Relaxed crystal structures

KVO2 (Pbca), relaxed in r2SCAN+U:
{"group": "Pbca", "cell": {"a": 5.659, "b": 11.32, "c": 15.904}, "sites": [["K", "8c", 0.7592, 0.0101, 0.0596], ["K", "8c", 0.804, 0.2662, 0.1832], ["V", "8c", 0.2712, 0.0087, 0.1895], ["V", "8c", 0.2873, 0.2634, 0.0656], ["O", "8c", 0.5547, 0.3097, 0.0037], ["O", "8c", 0.139, 0.4058, 0.1011], ["O", "8c", 0.4476, 0.9746, 0.2881], ["O", "8c", 0.3518, 0.1664, 0.16]]}

V2O5 (Fdd2), relaxed in r2SCAN+U:
{"group": "Fdd2", "cell": {"a": 19.58, "b": 9.912, "c": 5.58}, "sites": [["V", "16b", 0.0776, 0.0656, 0.855], ["O", "8a", 0, 0, 0.9694], ["O", "16b", 0.1147, 0.1817, 0.0573], ["O", "16b", 0.0628, 0.138, 0.6089]]}

V3O6(AsO4) (Pc), relaxed in r2SCAN+U:
{"group": "Pc", "cell": {"a": 7.551, "b": 7.159, "c": 7.883, "beta": 122.22}, "sites": [["V", "2a", 0, 0.519, 0.043], ["V", "2a", 0.5019, 0.019, 0.0453], ["V", "2a", 0.0027, 0.1171, 0.2489], ["As", "2a", 0.503, 0.6233, 0.2535], ["O", "2a", 0.0002, 0.5893, 0.2321], ["O", "2a", 0.5041, 0.0838, 0.2376], ["O", "2a", -0.0152, 0.2639, 0.067], ["O", "2a", 1.0142, 0.2514, 0.4315], ["O", "2a", 0.2183, -0.0214, 0.3428], ["O", "2a", 0.7861, -0.0202, 0.1442], ["O", "2a", 0.4817, 0.7598, 0.0671], ["O", "2a", 0.5245, 0.7465, 0.4454], ["O", "2a", 0.7098, 0.4807, 0.3376], ["O", "2a", 0.2893, 0.486, 0.1475]]}

CsV2O5 (Pna21), relaxed in r2SCAN+U:
{"group": "Pna2_1", "cell": {"a": 13.564, "b": 6.869, "c": 10.767}, "sites": [["Cs", "4a", 0.3809, 0.7794, 0.665], ["Cs", "4a", 0.1084, 0.6989, 0.9165], ["V", "4a", 0.3737, 0.4949, 0.0049], ["V", "4a", 0.2514, 0.2721, 0.7549], ["V", "4a", 0.5006, 0.3225, 0.7449], ["V", "4a", 0.1789, 0.4994, 0.4897], ["O", "4a", 0.4783, 0.4724, 0.8664], ["O", "4a", 0.5167, 0.4648, 0.616], ["O", "4a", 0.3933, 0.193, 0.723], ["O", "4a", 0.606, 0.1863, 0.7647], ["O", "4a", 0.218, 0.9381, 0.3617], ["O", "4a", 0.2139, 0.0527, 0.6061], ["O", "4a", 0.1126, 0.2947, 0.4579], ["O", "4a", 0.1135, 0.7076, 0.5263], ["O", "4a", 0.2548, 0.5471, 0.365], ["O", "4a", 0.2566, 0.4369, 0.6088]]}

Cs3V7O16 (Cm), relaxed in r2SCAN+U:
{"group": "Cm", "cell": {"a": 11.162, "b": 11.165, "c": 8.026, "beta": 90.36}, "sites": [["Cs", "2a", 0, 0, 0], ["Cs", "4b", 0.2505, 0.2501, 0.4999], ["V", "2a", 0.3661, 0, 0.8654], ["V", "2a", 0.497, 0, 0.499], ["V", "2a", 0.6239, 0, 0.8637], ["V", "4b", 0.0006, 0.3718, 0.1342], ["V", "4b", 0.25, 0.2507, 0.9996], ["O", "2a", 0.3693, 0, 0.613], ["O", "2a", 0.3861, 0, 0.1168], ["O", "2a", 0.6134, 0, 0.1165], ["O", "2a", 0.6248, 0, 0.6245], ["O", "4b", 0.0014, 0.386, 0.884], ["O", "4b", 0.1287, 0.2491, 0.1283], ["O", "4b", 0.2456, 0.128, 0.8715], ["O", "4b", 0.2495, 0.3758, 0.8759], ["O", "4b", 0.3767, 0.2516, 0.1224], ["O", "4b", 0.4997, 0.1278, 0.3805]]}

Cs3V7O16 (R3m), relaxed in r2SCAN+U:
{"group": "R3m", "cell": {"a": 11.202, "c": 13.78}, "sites": [["Cs", "9b", 0.1656, 0.8344, 0.3333], ["V", "3a", 0, 0, 0.1257], ["V", "9b", 0.912, 0.088, 0.9537], ["V", "9b", 0.8332, 0.1668, 0.1658], ["O", "3a", 0, 0, 0.8865], ["O", "9b", 0.0762, 0.9238, 0.0379], ["O", "9b", 0.917, 0.083, 0.2068], ["O", "9b", 0.8294, 0.1706, 0.0431], ["O", "18c", 0.2549, 0.2543, 0.8749]]}

Cs3V7O16 (P-1), relaxed in r2SCAN+U:
{"group": "P-1", "cell": {"a": 11.823, "b": 11.08, "c": 8.293, "alpha": 77.35, "beta": 98.88, "gamma": 71.83}, "sites": [["Cs", "2i", -0.0195, 0.6905, 0.518], ["Cs", "2i", 0.6746, 0.0899, 0.5194], ["Cs", "2i", 0.6707, 0.4759, 0.4851], ["V", "2i", 0.0862, 0.8688, 0.0724], ["V", "2i", 0.7627, 0.983, 0.0851], ["V", "2i", 0.4412, 0.0955, 0.078], ["V", "2i", 0.7583, 0.3122, 0.0899], ["V", "2i", 0.4385, 0.4189, 0.0951], ["V", "2i", 0.0899, 0.5479, 0.0869], ["V", "2i", 0.7707, 0.6514, 0.0763], ["O", "2i", 0.1316, 0.8161, 0.2778], ["O", "2i", 0.794, 0.9396, 0.2901], ["O", "2i", 0.4734, 0.0479, 0.2829], ["O", "2i", 0.789, 0.2759, 0.2959], ["O", "2i", 0.4804, 0.3779, 0.3024], ["O", "2i", 0.1143, 0.5132, 0.2927], ["O", "2i", 0.8095, 0.5984, 0.2826], ["O", "2i", 0.7665, 0.1596, 0.0102], ["O", "2i", 0.7485, 0.5004, -0.0143], ["O", "2i", 0.7344, 0.8405, 0.0049], ["O", "2i", 0.4058, 0.2811, 0.0112], ["O", "2i", 0.4166, 0.6002, -0.0056], ["O", "2i", 0.4157, 0.9499, 0.0011], ["O", "2i", 0.0846, 0.3986, 0.009], ["O", "2i", 0.0909, 0.7222, -0.0106], ["O", "2i", 0.0854, 0.0475, -0.0043]]}

Cs3V7O16 (P1), relaxed in r2SCAN+U:
{"group": "P1", "cell": {"a": 6.168, "b": 6.204, "c": 10.833, "alpha": 98.66, "beta": 95.12, "gamma": 90.22}, "sites": [["Cs", "1a", 0, 0, 0], ["Cs", "1a", 0.0758, 0.1521, 0.6849], ["Cs", "1a", 0.585, 0.5241, 0.8497], ["V", "1a", 0.3042, 0.5347, 0.4731], ["V", "1a", 0.4136, 0.7669, 0.2149], ["V", "1a", 0.5286, 0.1077, 0.4725], ["V", "1a", 0.5563, 0.3148, 0.2055], ["V", "1a", 0.7573, 0.6755, 0.4748], ["V", "1a", 0.9854, 0.5438, 0.2041], ["V", "1a", 0.9999, 0.0802, 0.3417], ["O", "1a", 0.0081, 0.5961, 0.4187], ["O", "1a", 0.0983, 0.8514, 0.2416], ["O", "1a", 0.219, 0.2143, 0.4462], ["O", "1a", 0.2895, 0.5881, 0.6229], ["O", "1a", 0.2945, 0.4849, 0.2514], ["O", "1a", 0.4, 0.7641, 0.0644], ["O", "1a", 0.4631, 0.7935, 0.4414], ["O", "1a", 0.5007, 0.0634, 0.2791], ["O", "1a", 0.5123, 0.2449, 0.0548], ["O", "1a", 0.5529, 0.1537, 0.627], ["O", "1a", 0.5994, 0.4151, 0.4463], ["O", "1a", 0.6885, 0.6137, 0.2432], ["O", "1a", 0.8083, 0.7135, 0.6251], ["O", "1a", 0.8261, 0.9873, 0.4493], ["O", "1a", 0.8812, 0.25, 0.2344], ["O", "1a", 0.9663, 0.5061, 0.0508]]}
